Relaxed structures from a DFT study of H2 adsorbed on Ru(0001) precovered with 1.9 dmpd per nm²

They can include metastable forms and reference structures, such as a clean host or a free molecule. Learned potentials proposed many of the starting structures, and made any amorphous part.

A slab (C21H35Ru100), relaxed in rev-vdW-DF2 with the first 50 atoms held:
156
Lattice="13.5531 0 0 -6.7765 11.7373 0 0 0 25" pbc="T T F"
Ru 0 1.565 6
Ru 2.711 1.565 6
Ru 5.421 1.565 6
Ru 8.132 1.565 6
Ru 10.842 1.565 6
Ru -1.355 3.912 6
Ru 1.355 3.912 6
Ru 4.066 3.912 6
Ru 6.777 3.912 6
Ru 9.487 3.912 6
Ru -2.711 6.26 6
Ru 0 6.26 6
Ru 2.711 6.26 6
Ru 5.421 6.26 6
Ru 8.132 6.26 6
Ru -4.066 8.607 6
Ru -1.355 8.607 6
Ru 1.355 8.607 6
Ru 4.066 8.607 6
Ru 6.776 8.607 6
Ru -5.421 10.955 6
Ru -2.711 10.955 6
Ru 0 10.955 6
Ru 2.711 10.955 6
Ru 5.421 10.955 6
Ru 1.355 0.782 8.138
Ru 4.066 0.782 8.138
Ru 6.777 0.782 8.138
Ru 9.487 0.782 8.138
Ru 12.198 0.782 8.138
Ru 0 3.13 8.138
Ru 2.711 3.13 8.138
Ru 5.421 3.13 8.138
Ru 8.132 3.13 8.138
Ru 10.843 3.13 8.138
Ru -1.355 5.477 8.138
Ru 1.355 5.477 8.138
Ru 4.066 5.477 8.138
Ru 6.777 5.477 8.138
Ru 9.487 5.477 8.138
Ru -2.711 7.825 8.138
Ru 0 7.825 8.138
Ru 2.711 7.825 8.138
Ru 5.421 7.825 8.138
Ru 8.132 7.825 8.138
Ru -4.066 10.172 8.138
Ru -1.355 10.172 8.138
Ru 1.355 10.172 8.138
Ru 4.066 10.172 8.138
Ru 6.777 10.172 8.138
Ru 4.082 3.903 10.247
Ru 6.78 3.909 10.245
Ru -1.358 8.624 10.248
Ru -2.719 10.964 10.24
Ru 2.707 10.952 10.242
Ru 0.009 1.552 10.266
Ru 2.712 1.56 10.29
Ru 5.42 1.565 10.269
Ru 8.13 1.562 10.266
Ru 10.827 1.553 10.253
Ru -1.356 3.912 10.273
Ru 1.36 3.914 10.28
Ru 9.487 3.904 10.275
Ru -2.701 6.264 10.268
Ru -0.009 6.263 10.269
Ru 2.721 6.274 10.262
Ru 5.428 6.263 10.265
Ru 8.141 6.259 10.28
Ru -4.062 8.608 10.281
Ru 1.37 8.617 10.284
Ru 4.063 8.597 10.266
Ru 6.777 8.608 10.281
Ru 5.423 10.95 10.268
Ru -5.424 10.964 10.264
Ru 0.001 10.953 10.266
Ru 4.074 0.786 12.328
Ru 6.778 0.78 12.311
Ru 0.04 3.13 12.335
Ru 2.742 3.14 12.318
Ru 8.137 3.114 12.319
Ru 10.824 3.119 12.321
Ru 9.508 5.447 12.335
Ru 1.338 5.515 12.325
Ru -0.012 7.848 12.317
Ru 5.429 7.849 12.344
Ru 4.046 10.148 12.34
Ru -4.073 10.194 12.347
Ru 1.354 10.188 12.324
Ru 6.79 10.159 12.338
Ru 1.348 0.84 12.395
Ru 12.23 0.767 12.372
Ru -1.393 5.461 12.372
Ru 4.068 5.51 12.377
Ru 6.788 5.452 12.37
Ru -2.711 7.775 12.411
Ru 2.675 7.788 12.393
Ru 8.127 7.836 12.379
Ru -1.35 10.222 12.446
Ru 9.461 0.775 12.464
Ru 5.451 3.098 12.472
H 8.183 6.268 13.38
H 6.79 8.628 13.453
C 0.378 1.781 14.215
C 2.329 6.487 14.206
H -0.389 7.842 14.245
C -1.476 8.228 14.202
C -2.657 10.494 14.224
C 3.083 11.247 14.224
C 11.428 1.523 14.292
H 0.14 2.904 14.303
C 6.27 4.031 14.281
C 3.76 4.417 14.281
H 6.418 5.15 14.321
H 1.461 5.734 14.282
H -3.677 9.99 14.293
H 3.98 10.542 14.269
H 11.396 2.644 14.389
H 2.787 3.851 14.365
C 10.11 0.906 14.537
C 12.743 0.947 14.509
C 4.929 3.557 14.547
C -1.834 5.785 14.468
C 3.629 5.847 14.509
C -1.496 9.671 14.516
C -2.392 7.169 14.555
H 2.238 10.783 14.749
H -2.688 11.462 14.742
H 7.09 3.526 14.806
H 1.234 1.641 14.897
H -2.534 5.042 14.881
H 2.03 7.298 14.892
H -0.855 5.676 14.97
H 4.671 7.638 15.143
H 7.039 10.905 15.13
H 3.787 1.897 15.335
H 9.22 2.692 15.373
H -4.015 8.364 15.432
H 0.481 9.658 15.388
H 8.175 1.248 15.452
C 9.213 1.601 15.535
H 5.556 1.704 15.475
C 4.732 2.429 15.531
C 4.504 6.602 15.484
H 9.284 6.609 15.465
C -3.507 7.398 15.55
C -0.491 10.156 15.534
H -0.337 11.243 15.459
C 6.201 11.538 15.466
H 5.325 10.896 15.609
H 5.48 6.136 15.657
H 13.248 0.22 16.454
H 3.982 6.65 16.459
H 9.567 1.411 16.566
H 4.686 2.828 16.563
H -3.087 7.351 16.574
H -0.838 9.921 16.558

A slab (C21H35Ru100), relaxed in rev-vdW-DF2 with the first 50 atoms held:
156
Lattice="13.5531 0 0 -6.7765 11.7373 0 0 0 25" pbc="T T F"
Ru 0 1.565 6
Ru 2.711 1.565 6
Ru 5.421 1.565 6
Ru 8.132 1.565 6
Ru 10.842 1.565 6
Ru -1.355 3.912 6
Ru 1.355 3.912 6
Ru 4.066 3.912 6
Ru 6.777 3.912 6
Ru 9.487 3.912 6
Ru -2.711 6.26 6
Ru 0 6.26 6
Ru 2.711 6.26 6
Ru 5.421 6.26 6
Ru 8.132 6.26 6
Ru -4.066 8.607 6
Ru -1.355 8.607 6
Ru 1.355 8.607 6
Ru 4.066 8.607 6
Ru 6.776 8.607 6
Ru -5.421 10.955 6
Ru -2.711 10.955 6
Ru 0 10.955 6
Ru 2.711 10.955 6
Ru 5.421 10.955 6
Ru 1.355 0.782 8.138
Ru 4.066 0.782 8.138
Ru 6.777 0.782 8.138
Ru 9.487 0.782 8.138
Ru 12.198 0.782 8.138
Ru 0 3.13 8.138
Ru 2.711 3.13 8.138
Ru 5.421 3.13 8.138
Ru 8.132 3.13 8.138
Ru 10.843 3.13 8.138
Ru -1.355 5.477 8.138
Ru 1.355 5.477 8.138
Ru 4.066 5.477 8.138
Ru 6.777 5.477 8.138
Ru 9.487 5.477 8.138
Ru -2.711 7.825 8.138
Ru 0 7.825 8.138
Ru 2.711 7.825 8.138
Ru 5.421 7.825 8.138
Ru 8.132 7.825 8.138
Ru -4.066 10.172 8.138
Ru -1.355 10.172 8.138
Ru 1.355 10.172 8.138
Ru 4.066 10.172 8.138
Ru 6.777 10.172 8.138
Ru 8.126 1.567 10.234
Ru 2.709 6.275 10.246
Ru -1.354 8.601 10.246
Ru 4.067 8.607 10.244
Ru -0.004 1.571 10.273
Ru 2.71 1.554 10.271
Ru 5.439 1.573 10.284
Ru 10.827 1.568 10.268
Ru -1.353 3.919 10.254
Ru 1.356 3.916 10.282
Ru 4.082 3.91 10.263
Ru 6.772 3.917 10.268
Ru 9.496 3.91 10.296
Ru 8.142 6.246 10.264
Ru -2.707 6.251 10.278
Ru 0.008 6.263 10.283
Ru 5.437 6.265 10.262
Ru -4.061 8.619 10.295
Ru 1.354 8.608 10.269
Ru 6.776 8.619 10.264
Ru -5.418 10.948 10.269
Ru -2.698 10.941 10.256
Ru -0.003 10.957 10.268
Ru 2.712 10.956 10.267
Ru 5.42 10.959 10.278
Ru 12.189 0.745 12.325
Ru 4.083 0.759 12.316
Ru 6.793 0.772 12.334
Ru 0.032 3.14 12.35
Ru 2.727 3.095 12.327
Ru 1.374 5.495 12.327
Ru 6.805 5.457 12.313
Ru 9.472 5.49 12.327
Ru -2.686 7.814 12.347
Ru 0.007 7.816 12.32
Ru 5.409 7.849 12.335
Ru 1.356 10.164 12.311
Ru 4.066 10.173 12.319
Ru 6.753 10.184 12.32
Ru 1.317 0.764 12.367
Ru 9.479 0.753 12.431
Ru 5.371 3.119 12.389
Ru 8.099 3.143 12.352
Ru -1.325 5.501 12.361
Ru 4.098 5.455 12.373
Ru 8.131 7.8 12.394
Ru -4.12 10.206 12.432
Ru 10.867 3.17 12.471
Ru 2.702 7.854 12.469
Ru -1.289 10.145 12.472
H 8.325 7.322 14.027
H 7.69 8.054 14.017
C -1.275 3.929 14.102
H 3.893 0.478 14.218
C 8.396 1.657 14.15
C 4.098 3.468 14.213
C 3.972 8.128 14.236
C -3.111 11.079 14.185
H 8.267 2.787 14.28
H 3.008 3.113 14.294
H -0.332 3.319 14.334
C 3.044 5.753 14.296
H 5.031 7.706 14.267
H -2.709 8.292 14.297
C -1.758 8.914 14.253
C 10.904 1.911 14.361
H 2.063 5.208 14.395
C 1.394 0.3 14.472
C 9.692 1.104 14.539
H 11.847 1.321 14.492
C 4.213 4.917 14.501
H -1.106 4.975 14.472
C 2.9 7.2 14.544
C -1.884 10.332 14.533
H 7.523 1.157 14.605
C 11.028 3.335 14.588
C -4.482 10.851 14.577
H -0.948 8.397 14.784
H 3.952 9.088 14.765
H 0.398 0.089 14.892
H 4.642 2.802 14.904
H 1.808 1.2 14.965
H 6.311 4.959 15.058
H 10.05 5.164 15.194
H 2.193 10.954 15.313
C 5.333 5.302 15.441
H 0.909 7.049 15.375
H 3.957 11.186 15.441
H 5.837 0.298 15.475
C 1.843 7.61 15.543
H 1.617 8.683 15.468
C 2.982 11.694 15.514
C 10.19 4.13 15.554
H 5.396 6.38 15.63
H -4.193 8.94 15.622
H 7.685 9.551 15.614
H 0.013 10.527 15.568
C -1.004 10.942 15.597
H 9.201 3.692 15.732
C -4.81 9.847 15.658
H 5.165 4.804 16.415
H 10.712 4.178 16.528
H 9.644 0.32 16.553
H 2.187 7.396 16.573
H -4.647 10.329 16.642
H -1.43 10.746 16.599

A slab (C21H35Ru100), relaxed in rev-vdW-DF2 with the first 50 atoms held:
156
Lattice="13.5531 0 0 -6.7765 11.7373 0 0 0 25" pbc="T T F"
Ru 0 1.565 6
Ru 2.711 1.565 6
Ru 5.421 1.565 6
Ru 8.132 1.565 6
Ru 10.842 1.565 6
Ru -1.355 3.912 6
Ru 1.355 3.912 6
Ru 4.066 3.912 6
Ru 6.777 3.912 6
Ru 9.487 3.912 6
Ru -2.711 6.26 6
Ru 0 6.26 6
Ru 2.711 6.26 6
Ru 5.421 6.26 6
Ru 8.132 6.26 6
Ru -4.066 8.607 6
Ru -1.355 8.607 6
Ru 1.355 8.607 6
Ru 4.066 8.607 6
Ru 6.776 8.607 6
Ru -5.421 10.955 6
Ru -2.711 10.955 6
Ru 0 10.955 6
Ru 2.711 10.955 6
Ru 5.421 10.955 6
Ru 1.355 0.782 8.138
Ru 4.066 0.782 8.138
Ru 6.777 0.782 8.138
Ru 9.487 0.782 8.138
Ru 12.198 0.782 8.138
Ru 0 3.13 8.138
Ru 2.711 3.13 8.138
Ru 5.421 3.13 8.138
Ru 8.132 3.13 8.138
Ru 10.843 3.13 8.138
Ru -1.355 5.477 8.138
Ru 1.355 5.477 8.138
Ru 4.066 5.477 8.138
Ru 6.777 5.477 8.138
Ru 9.487 5.477 8.138
Ru -2.711 7.825 8.138
Ru 0 7.825 8.138
Ru 2.711 7.825 8.138
Ru 5.421 7.825 8.138
Ru 8.132 7.825 8.138
Ru -4.066 10.172 8.138
Ru -1.355 10.172 8.138
Ru 1.355 10.172 8.138
Ru 4.066 10.172 8.138
Ru 6.777 10.172 8.138
Ru 1.339 3.924 10.233
Ru 6.77 3.908 10.25
Ru 4.067 8.611 10.226
Ru -5.422 10.948 10.245
Ru 0.01 1.565 10.282
Ru 2.71 1.571 10.258
Ru 5.423 1.573 10.275
Ru 8.125 1.577 10.28
Ru 10.853 1.553 10.274
Ru -1.357 3.919 10.287
Ru 4.065 3.907 10.271
Ru 9.481 3.911 10.254
Ru -2.714 6.248 10.288
Ru 8.128 6.243 10.251
Ru -0.002 6.254 10.268
Ru 2.703 6.267 10.271
Ru 5.42 6.267 10.283
Ru -4.066 8.604 10.271
Ru -1.346 8.614 10.278
Ru 1.37 8.602 10.282
Ru 6.761 8.61 10.274
Ru 2.699 10.938 10.284
Ru -2.716 10.957 10.292
Ru 0.004 10.961 10.253
Ru 5.433 10.965 10.277
Ru 4.08 0.797 12.334
Ru 9.524 0.757 12.297
Ru 12.174 0.78 12.322
Ru 0.004 3.134 12.345
Ru 5.459 3.141 12.32
Ru 10.859 3.096 12.327
Ru 1.358 5.474 12.334
Ru 4.076 5.464 12.315
Ru 6.725 5.462 12.323
Ru 0.016 7.791 12.31
Ru -2.683 7.858 12.34
Ru -4.041 10.147 12.349
Ru -1.361 10.205 12.348
Ru 4.095 10.194 12.341
Ru 6.772 10.175 12.342
Ru 6.753 0.82 12.362
Ru 2.747 3.141 12.409
Ru 8.197 3.109 12.396
Ru 9.458 5.483 12.364
Ru 5.414 7.803 12.355
Ru 8.145 7.834 12.364
Ru 1.339 0.753 12.486
Ru -1.411 5.501 12.501
Ru 2.744 7.801 12.453
Ru 1.328 10.192 12.491
H 6.815 7.063 13.39
H 8.648 8.19 13.884
C 1.482 3.684 14.136
C -5.397 10.955 14.114
C 0.021 11.033 14.139
C 3.867 8.75 14.151
H 10.475 2.859 14.276
C 9.347 3.012 14.269
H 0.449 3.232 14.284
C -1.692 6.775 14.252
H -2.437 7.637 14.316
H 3.994 9.883 14.272
C 2.483 1.386 14.366
C 1.377 9.019 14.428
H -4.416 10.428 14.351
H -0.911 10.44 14.397
H 6.637 0.36 14.467
H 3.457 0.84 14.493
C 2.612 2.837 14.521
C -2.273 5.475 14.549
C 9.79 5.49 14.511
H 7.315 10.294 14.454
C 1.293 0.595 14.603
C 8.93 4.353 14.612
H 1.489 4.704 14.566
C 2.584 8.204 14.578
H 4.752 8.263 14.604
H 0.44 8.464 14.609
C 1.287 10.45 14.601
H -0.8 7.051 14.826
H 9.703 0.139 14.938
H 8.914 2.203 14.868
H 9.347 6.408 14.92
H 12.772 0.603 15.209
H 6.944 3.708 15.223
H 3.95 4.394 15.216
H 7.171 5.477 15.228
H 4.609 2.75 15.322
C 3.691 3.349 15.44
C 7.665 4.513 15.423
H 3.388 6.394 15.443
C 2.219 11.238 15.496
C 0.201 0.947 15.579
H -1.775 3.582 15.556
C -1.602 4.664 15.642
H 1.612 6.543 15.566
C 2.561 7.1 15.602
H -0.516 4.832 15.652
H 0.136 2.022 15.783
H 2.82 10.562 16.124
H 8.407 0.148 16.166
H 0.4 0.44 16.54
H 3.371 3.282 16.498
H 7.938 4.49 16.495
H -2.004 4.985 16.623
H 2.656 7.521 16.622

A slab (C21H35Ru100), relaxed in rev-vdW-DF2 with the first 50 atoms held:
156
Lattice="13.5531 0 0 -6.7765 11.7373 0 0 0 25" pbc="T T F"
Ru 0 1.565 6
Ru 2.711 1.565 6
Ru 5.421 1.565 6
Ru 8.132 1.565 6
Ru 10.842 1.565 6
Ru -1.355 3.912 6
Ru 1.355 3.912 6
Ru 4.066 3.912 6
Ru 6.777 3.912 6
Ru 9.487 3.912 6
Ru -2.711 6.26 6
Ru 0 6.26 6
Ru 2.711 6.26 6
Ru 5.421 6.26 6
Ru 8.132 6.26 6
Ru -4.066 8.607 6
Ru -1.355 8.607 6
Ru 1.355 8.607 6
Ru 4.066 8.607 6
Ru 6.776 8.607 6
Ru -5.421 10.955 6
Ru -2.711 10.955 6
Ru 0 10.955 6
Ru 2.711 10.955 6
Ru 5.421 10.955 6
Ru 1.355 0.782 8.138
Ru 4.066 0.782 8.138
Ru 6.777 0.782 8.138
Ru 9.487 0.782 8.138
Ru 12.198 0.782 8.138
Ru 0 3.13 8.138
Ru 2.711 3.13 8.138
Ru 5.421 3.13 8.138
Ru 8.132 3.13 8.138
Ru 10.843 3.13 8.138
Ru -1.355 5.477 8.138
Ru 1.355 5.477 8.138
Ru 4.066 5.477 8.138
Ru 6.777 5.477 8.138
Ru 9.487 5.477 8.138
Ru -2.711 7.825 8.138
Ru 0 7.825 8.138
Ru 2.711 7.825 8.138
Ru 5.421 7.825 8.138
Ru 8.132 7.825 8.138
Ru -4.066 10.172 8.138
Ru -1.355 10.172 8.138
Ru 1.355 10.172 8.138
Ru 4.066 10.172 8.138
Ru 6.777 10.172 8.138
Ru 4.082 3.902 10.244
Ru 6.779 3.917 10.243
Ru -2.714 10.954 10.247
Ru 2.707 10.952 10.234
Ru 10.835 1.548 10.268
Ru 0.011 1.557 10.254
Ru 2.719 1.558 10.278
Ru 5.42 1.564 10.266
Ru 8.134 1.566 10.267
Ru -1.353 3.909 10.273
Ru 1.361 3.917 10.271
Ru 9.49 3.912 10.277
Ru -2.712 6.268 10.269
Ru -0.001 6.26 10.264
Ru 2.71 6.253 10.27
Ru 5.427 6.266 10.274
Ru 8.141 6.253 10.268
Ru -4.055 8.608 10.295
Ru -1.36 8.625 10.259
Ru 1.361 8.62 10.272
Ru 4.07 8.598 10.282
Ru 6.765 8.62 10.259
Ru -5.426 10.96 10.278
Ru 0.005 10.951 10.267
Ru 5.427 10.966 10.294
Ru 4.072 0.778 12.32
Ru 6.774 0.784 12.309
Ru 2.732 3.137 12.328
Ru 8.137 3.129 12.319
Ru 10.811 3.133 12.325
Ru 0.028 3.151 12.341
Ru 9.489 5.447 12.322
Ru 6.78 5.458 12.344
Ru 0.01 7.843 12.322
Ru 2.712 7.837 12.31
Ru 5.408 7.858 12.32
Ru 6.782 10.145 12.328
Ru -4.062 10.195 12.35
Ru 1.362 10.183 12.33
Ru 1.4 0.786 12.361
Ru 9.454 0.787 12.444
Ru -1.383 5.451 12.363
Ru 1.357 5.514 12.361
Ru 4.025 5.521 12.41
Ru -2.703 7.76 12.427
Ru 8.118 7.823 12.39
Ru 4.07 10.151 12.353
Ru 12.256 0.784 12.461
Ru 5.464 3.091 12.455
Ru -1.338 10.225 12.468
H 8.147 7.383 14.031
H 7.711 8.248 14.002
C 0.093 1.657 14.104
C 6.327 4.085 14.23
C 3.784 4.233 14.201
H -0.346 7.803 14.225
C -1.439 8.183 14.188
C 2.951 11.172 14.176
C 11.207 1.478 14.348
H 0.032 2.78 14.327
H 2.888 3.506 14.252
H 6.404 5.222 14.282
H -3.648 9.927 14.3
C -2.633 10.438 14.253
H 3.869 10.499 14.283
C 1.888 5.804 14.441
C 9.903 0.834 14.547
H 1.078 1.289 14.491
H 11.17 2.592 14.471
C 5.028 3.509 14.523
C 3.359 5.573 14.537
C -1.786 5.738 14.463
C -1.468 9.62 14.531
C 12.502 0.876 14.581
C -2.34 7.121 14.571
H 2.092 10.666 14.644
H 7.178 3.631 14.753
H 1.609 6.793 14.839
H -2.673 11.398 14.782
H -2.487 4.995 14.874
H 1.289 5.028 14.955
H -0.806 5.623 14.959
H 6.813 10.85 15.197
H 3.91 7.499 15.341
H 7.923 1.139 15.358
H 4.003 1.813 15.38
H 8.986 2.571 15.434
C 8.956 1.473 15.528
H 5.78 1.723 15.493
C 4.919 2.403 15.544
H 5.213 6.299 15.465
C 4.125 6.433 15.517
H 0.485 9.584 15.458
H -0.336 11.169 15.543
H 9.39 6.586 15.61
H -3.841 8.34 15.619
C -0.489 10.082 15.583
C 5.991 11.495 15.554
C -3.371 7.349 15.653
H 5.115 10.862 15.739
H 13.074 0.192 16.524
H 3.798 6.189 16.547
H 9.242 1.216 16.567
H 4.868 2.827 16.565
H -2.872 7.243 16.636
H -0.867 9.822 16.591

A slab (C21H35Ru100), relaxed in rev-vdW-DF2 with the first 50 atoms held:
156
Lattice="13.5531 0 0 -6.7765 11.7373 0 0 0 25" pbc="T T F"
Ru 0 1.565 6
Ru 2.711 1.565 6
Ru 5.421 1.565 6
Ru 8.132 1.565 6
Ru 10.842 1.565 6
Ru -1.355 3.912 6
Ru 1.355 3.912 6
Ru 4.066 3.912 6
Ru 6.777 3.912 6
Ru 9.487 3.912 6
Ru -2.711 6.26 6
Ru 0 6.26 6
Ru 2.711 6.26 6
Ru 5.421 6.26 6
Ru 8.132 6.26 6
Ru -4.066 8.607 6
Ru -1.355 8.607 6
Ru 1.355 8.607 6
Ru 4.066 8.607 6
Ru 6.776 8.607 6
Ru -5.421 10.955 6
Ru -2.711 10.955 6
Ru 0 10.955 6
Ru 2.711 10.955 6
Ru 5.421 10.955 6
Ru 1.355 0.782 8.138
Ru 4.066 0.782 8.138
Ru 6.777 0.782 8.138
Ru 9.487 0.782 8.138
Ru 12.198 0.782 8.138
Ru 0 3.13 8.138
Ru 2.711 3.13 8.138
Ru 5.421 3.13 8.138
Ru 8.132 3.13 8.138
Ru 10.843 3.13 8.138
Ru -1.355 5.477 8.138
Ru 1.355 5.477 8.138
Ru 4.066 5.477 8.138
Ru 6.777 5.477 8.138
Ru 9.487 5.477 8.138
Ru -2.711 7.825 8.138
Ru 0 7.825 8.138
Ru 2.711 7.825 8.138
Ru 5.421 7.825 8.138
Ru 8.132 7.825 8.138
Ru -4.066 10.172 8.138
Ru -1.355 10.172 8.138
Ru 1.355 10.172 8.138
Ru 4.066 10.172 8.138
Ru 6.777 10.172 8.138
Ru -2.717 10.963 10.231
Ru 2.707 10.956 10.242
Ru 0.012 1.55 10.261
Ru 2.717 1.561 10.291
Ru 5.423 1.565 10.277
Ru 8.143 1.56 10.276
Ru 10.828 1.558 10.254
Ru -1.356 3.907 10.291
Ru 1.36 3.918 10.265
Ru 4.073 3.91 10.255
Ru 6.777 3.921 10.255
Ru 9.493 3.909 10.287
Ru -2.714 6.255 10.255
Ru -0.003 6.263 10.296
Ru 2.712 6.265 10.27
Ru 5.425 6.253 10.272
Ru 8.142 6.252 10.29
Ru -4.054 8.602 10.286
Ru -1.361 8.615 10.265
Ru 1.356 8.614 10.282
Ru 4.064 8.587 10.264
Ru 6.776 8.605 10.279
Ru 5.426 10.944 10.264
Ru -5.425 10.954 10.262
Ru 0.001 10.952 10.283
Ru 4.055 0.768 12.336
Ru 6.802 0.78 12.333
Ru 0.037 3.131 12.338
Ru 2.732 3.135 12.312
Ru 8.148 3.134 12.345
Ru 10.838 3.103 12.332
Ru 1.345 5.504 12.337
Ru 6.8 5.524 12.35
Ru 0.046 7.837 12.348
Ru 2.695 7.841 12.322
Ru 8.089 7.832 12.327
Ru 5.436 7.855 12.323
Ru 4.068 10.145 12.342
Ru 6.792 10.132 12.317
Ru -4.09 10.191 12.347
Ru 1.361 10.169 12.325
Ru 1.35 0.837 12.388
Ru 12.243 0.763 12.371
Ru 5.43 3.082 12.44
Ru -1.326 5.446 12.365
Ru 9.467 5.446 12.367
Ru 4.041 5.51 12.416
Ru -1.34 10.187 12.434
Ru 9.489 0.758 12.498
Ru -2.731 7.786 12.473
C 6.743 2.517 14.117
C -2.693 6.192 14.083
C 0.461 1.754 14.215
C 2.928 4.769 14.209
H 4.059 10.492 14.237
C -2.651 10.681 14.154
C 3.159 11.209 14.219
C 11.512 1.482 14.303
H 0.196 2.874 14.287
H 7.699 3.115 14.303
C 5.427 4.607 14.323
H -1.696 5.67 14.322
H -3.695 10.229 14.28
H 11.472 2.601 14.416
H 2.842 3.662 14.361
H 10.028 5.526 14.446
C -1.62 8.382 14.362
C 12.831 0.908 14.495
H 6.874 1.495 14.527
H 6.38 5.187 14.467
C 4.21 5.387 14.535
H -0.637 7.857 14.495
C -1.526 9.833 14.546
C 10.206 0.852 14.58
C 5.517 3.179 14.572
H 2.037 5.274 14.627
C -2.794 7.566 14.586
H -2.659 11.686 14.612
H 2.331 10.732 14.761
H 1.3 1.645 14.924
H 7.104 10.826 15.05
H 3.752 2.008 15.171
H 5.178 7.213 15.171
H 3.397 7.284 15.181
H 8.685 7.51 15.195
C 4.264 6.632 15.382
H 0.436 9.776 15.438
H -0.305 11.398 15.418
C 6.296 11.478 15.425
C -0.513 10.327 15.546
C 4.638 2.499 15.604
H 9.376 2.562 15.634
C -3.899 7.895 15.557
H 5.408 10.858 15.591
C 9.438 1.466 15.727
H -4.006 8.97 15.741
H 8.422 1.06 15.816
H 5.215 1.726 16.135
H -0.161 4.673 16.054
H 13.393 0.136 16.409
H 4.284 3.227 16.351
H 4.263 6.37 16.457
H -3.68 7.412 16.527
H -0.879 10.165 16.578
H 9.968 1.246 16.673
H -0.167 4.571 16.8

A slab (C21H35Ru100), relaxed in rev-vdW-DF2 with the first 50 atoms held:
156
Lattice="13.5531 0 0 -6.7765 11.7373 0 0 0 25" pbc="T T F"
Ru 0 1.565 6
Ru 2.711 1.565 6
Ru 5.421 1.565 6
Ru 8.132 1.565 6
Ru 10.842 1.565 6
Ru -1.355 3.912 6
Ru 1.355 3.912 6
Ru 4.066 3.912 6
Ru 6.777 3.912 6
Ru 9.487 3.912 6
Ru -2.711 6.26 6
Ru 0 6.26 6
Ru 2.711 6.26 6
Ru 5.421 6.26 6
Ru 8.132 6.26 6
Ru -4.066 8.607 6
Ru -1.355 8.607 6
Ru 1.355 8.607 6
Ru 4.066 8.607 6
Ru 6.776 8.607 6
Ru -5.421 10.955 6
Ru -2.711 10.955 6
Ru 0 10.955 6
Ru 2.711 10.955 6
Ru 5.421 10.955 6
Ru 1.355 0.782 8.138
Ru 4.066 0.782 8.138
Ru 6.777 0.782 8.138
Ru 9.487 0.782 8.138
Ru 12.198 0.782 8.138
Ru 0 3.13 8.138
Ru 2.711 3.13 8.138
Ru 5.421 3.13 8.138
Ru 8.132 3.13 8.138
Ru 10.843 3.13 8.138
Ru -1.355 5.477 8.138
Ru 1.355 5.477 8.138
Ru 4.066 5.477 8.138
Ru 6.777 5.477 8.138
Ru 9.487 5.477 8.138
Ru -2.711 7.825 8.138
Ru 0 7.825 8.138
Ru 2.711 7.825 8.138
Ru 5.421 7.825 8.138
Ru 8.132 7.825 8.138
Ru -4.066 10.172 8.138
Ru -1.355 10.172 8.138
Ru 1.355 10.172 8.138
Ru 4.066 10.172 8.138
Ru 6.777 10.172 8.138
Ru 6.784 3.912 10.234
Ru -1.357 8.622 10.246
Ru 2.707 10.949 10.231
Ru -2.713 10.957 10.238
Ru 10.835 1.546 10.27
Ru 0.007 1.555 10.251
Ru 2.718 1.564 10.277
Ru 5.418 1.564 10.27
Ru 8.132 1.564 10.268
Ru -1.355 3.904 10.274
Ru 1.359 3.916 10.283
Ru 4.08 3.914 10.26
Ru 9.484 3.906 10.276
Ru -2.704 6.26 10.271
Ru -0.007 6.263 10.271
Ru 2.71 6.268 10.251
Ru 5.414 6.253 10.286
Ru 8.136 6.264 10.277
Ru -4.066 8.605 10.282
Ru 1.356 8.619 10.282
Ru 4.065 8.595 10.282
Ru 6.777 8.606 10.279
Ru -5.429 10.962 10.283
Ru 0.003 10.951 10.268
Ru 5.423 10.964 10.287
Ru 4.058 0.781 12.319
Ru 6.772 0.778 12.31
Ru 0.033 3.147 12.346
Ru 2.734 3.116 12.327
Ru 8.134 3.125 12.328
Ru 10.807 3.125 12.324
Ru 1.316 5.474 12.347
Ru 9.482 5.465 12.314
Ru -0.015 7.84 12.33
Ru 8.103 7.818 12.327
Ru 5.464 7.853 12.33
Ru 4.073 10.146 12.345
Ru 6.788 10.128 12.329
Ru 1.358 10.174 12.331
Ru 1.399 0.79 12.359
Ru 5.44 3.093 12.441
Ru -1.385 5.443 12.368
Ru 6.797 5.481 12.352
Ru -2.727 7.758 12.412
Ru 2.688 7.852 12.355
Ru -4.08 10.168 12.353
Ru 9.449 0.778 12.452
Ru 12.251 0.776 12.476
Ru 4.038 5.518 12.473
Ru -1.345 10.219 12.461
C 0.072 1.619 14.098
C 2.611 6.301 14.087
C 6.473 3.999 14.18
C -1.517 8.178 14.202
C -2.668 10.456 14.223
C 2.943 11.141 14.168
H 0.02 2.739 14.334
H 6.599 5.128 14.288
H 1.662 5.701 14.323
H -0.435 7.775 14.253
H -3.696 9.96 14.28
H 3.862 10.468 14.274
C 11.198 1.442 14.36
C 3.969 4.276 14.354
C -1.915 5.739 14.449
H 2.448 7.354 14.448
H 1.068 1.238 14.456
H 11.164 2.555 14.486
C 5.17 3.456 14.547
H 3.016 3.692 14.471
C -2.457 7.129 14.534
C -1.522 9.618 14.527
C 9.894 0.799 14.557
C 12.49 0.834 14.59
H 7.34 3.506 14.648
C 3.853 5.7 14.585
H 2.084 10.629 14.634
H -2.7 11.419 14.75
H -2.635 5.001 14.838
H -0.95 5.607 14.974
H 4.853 7.517 15.194
H 6.794 10.794 15.185
H 9.145 6.638 15.32
H 7.93 1.091 15.414
H 5.859 1.569 15.35
H 4.096 1.812 15.432
H -4.027 8.366 15.448
C 5.072 2.315 15.526
H 9.007 2.512 15.522
C -3.596 7.358 15.504
H 0.425 9.558 15.464
H -0.376 11.152 15.546
C 8.968 1.412 15.574
C 4.69 6.489 15.559
C -0.545 10.067 15.586
C 5.984 11.447 15.555
H 5.103 10.823 15.748
H 5.669 6.035 15.752
H 13.083 0.137 16.523
H 4.156 6.55 16.525
H -3.231 7.196 16.537
H 9.271 1.117 16.597
H 5.163 2.684 16.565
H -0.931 9.814 16.591
H 7.221 7.911 18.113
H 7.209 7.865 18.862
